Relaxed structures: La0.5Y0.5LuO3/LaScO3 on Ba0.5Sr0.5Zr0.5Sn0.5O3(001)

Each layer is strained to the substrate's lattice, and an alloy is one ordered cell. In a superlattice, the layers' middles were held while the interfaces relaxed.

Bulk La0.5Y0.5LuO3, strained in its (001) plane, started from a⁻a⁻c⁺ tilts (La0.5Y0.5LuO3), relaxed in r2SCAN:
{"group": "P2_1/m", "cell": {"a": 5.831, "b": 8.291, "c": 5.831, "beta": 90.0}, "sites": [["La", "2e", 0.4906, 0.25, 0.0483], ["Lu", "2a", 0, 0, 0], ["Lu", "2d", 0.5, 0, 0.5], ["O", "2e", 0.1165, 0.75, 0.075], ["O", "2e", 0.3559, 0.75, 0.5486], ["O", "4f", 0.1878, 0.0738, 0.3137], ["O", "4f", 0.3084, 0.0632, 0.808], ["Y", "2e", 0.0153, 0.25, 0.5476]]}

Bulk La0.5Y0.5LuO3, strained in its (001) plane, started from a⁻a⁻c⁻ tilts (La0.5Y0.5LuO3), relaxed in r2SCAN:
{"group": "Pmma", "cell": {"a": 8.441, "b": 5.831, "c": 5.831}, "sites": [["La", "2e", 0.25, 0, 0.4752], ["Lu", "2a", 0, 0, 0], ["Lu", "2d", 0, 0.5, 0.5], ["O", "2e", 0.25, 0, 0.8691], ["O", "2f", 0.25, 0.5, 0.6563], ["O", "8l", 0.0824, 0.2556, 0.2455], ["Y", "2f", 0.25, 0.5, 0.0427]]}

A superlattice of the two layers (18 La, 11 Lu, 72 O, 13 Sc and 6 Y atoms), relaxed in r2SCAN:
120
Lattice="5.831 0 0 0 5.831 0 0 0 48.7726" pbc="T T T"
Lu 0.029 0.004 0.074
Sc 2.897 2.925 0.066
O 4.697 4.01 0.544
O 4.105 1.247 0.557
Y 5.72 2.638 2.041
O 2.089 3.194 2.046
La 2.968 5.564 2.047
O 0.678 0.44 2.116
O 4.712 4.016 3.481
O 4.012 1.111 3.629
Lu 2.906 2.919 4.135
Lu 5.816 0.002 4.16
O 1.775 4.698 4.679
O 1.089 1.828 4.765
La 2.853 0.286 6.213
O 3.756 2.635 6.211
Y 0.095 3.194 6.228
O 5.14 5.388 6.223
O 1.095 1.829 7.679
O 1.798 4.711 7.767
Lu 0 0 8.291
Lu 2.916 2.916 8.291
O 4.033 1.12 8.815
O 4.736 4.002 8.903
O 0.679 0.437 10.364
Y 5.742 2.638 10.364
O 2.075 3.199 10.364
La 2.971 5.549 10.364
O 4.736 4.002 11.825
O 4.033 1.12 11.913
Lu 0 0 12.437
Lu 2.916 2.916 12.437
O 1.095 1.829 13.049
O 1.798 4.711 12.961
La 2.86 0.282 14.51
O 3.756 2.632 14.51
Y 0.089 3.193 14.51
O 5.152 5.394 14.51
O 1.103 1.828 15.957
O 1.791 4.716 16.057
Lu 0.005 0.013 16.592
Lu 2.902 2.924 16.594
O 4.063 1.163 17.146
O 4.709 4.037 17.218
O 0.697 0.462 18.662
Y 5.693 2.648 18.669
O 2.049 3.206 18.666
La 2.987 5.562 18.684
O 4.729 4.042 20.139
O 4.081 1.185 20.196
Lu 0.03 0.025 20.725
Lu 2.887 2.933 20.73
O 1.894 4.819 21.179
O 1.084 1.876 21.427
La 2.879 0.266 22.839
O 3.688 2.662 22.819
O 5.209 5.431 22.803
Y 0.039 3.188 22.907
O 1.683 4.595 24.335
O 1.115 1.771 24.37
Sc 2.922 2.904 24.775
Sc 5.809 5.808 24.773
O 4.063 1.124 25.202
O 4.632 4.063 25.226
O 0.584 0.175 26.775
La 5.799 2.647 26.781
O 2.34 3.094 26.782
La 2.964 5.556 26.814
O 4.12 1.169 28.379
O 4.639 4.085 28.379
Sc 2.925 2.896 28.789
Sc 0.003 5.814 28.787
O 1.208 1.709 29.201
O 1.724 4.628 29.2
La 2.871 0.237 30.792
O 3.506 2.706 30.79
La 0.05 3.153 30.785
O 5.248 5.623 30.788
O 1.202 1.725 32.373
O 1.714 4.64 32.373
Sc 0 0 32.79
Sc 2.916 2.916 32.79
O 4.117 1.191 33.207
O 4.629 4.106 33.207
O 0.589 0.2 34.788
La 5.783 2.67 34.788
O 2.327 3.116 34.788
La 2.963 5.586 34.788
O 4.117 1.191 36.369
O 4.629 4.106 36.369
Sc 0 0 36.786
Sc 2.916 2.916 36.786
O 1.202 1.725 37.203
O 1.714 4.64 37.203
La 2.868 0.245 38.784
O 3.504 2.715 38.784
La 0.048 3.161 38.784
O 5.242 5.631 38.784
O 1.201 1.728 40.365
O 1.715 4.643 40.365
Sc 5.829 0.001 40.78
Sc 2.917 2.918 40.782
O 4.115 1.191 41.195
O 4.631 4.106 41.194
O 0.585 0.203 42.776
La 5.787 2.674 42.778
O 2.329 3.121 42.781
La 2.959 5.591 42.775
O 4.623 4.114 44.348
O 4.116 1.202 44.359
Sc 5.824 0.002 44.772
Sc 2.919 2.932 44.784
O 1.199 1.733 45.182
O 1.709 4.648 45.186
La 2.865 0.28 46.746
O 3.524 2.72 46.799
La 0.043 3.157 46.767
O 5.221 5.622 46.762
O 1.232 1.784 48.301
O 1.85 4.697 48.372
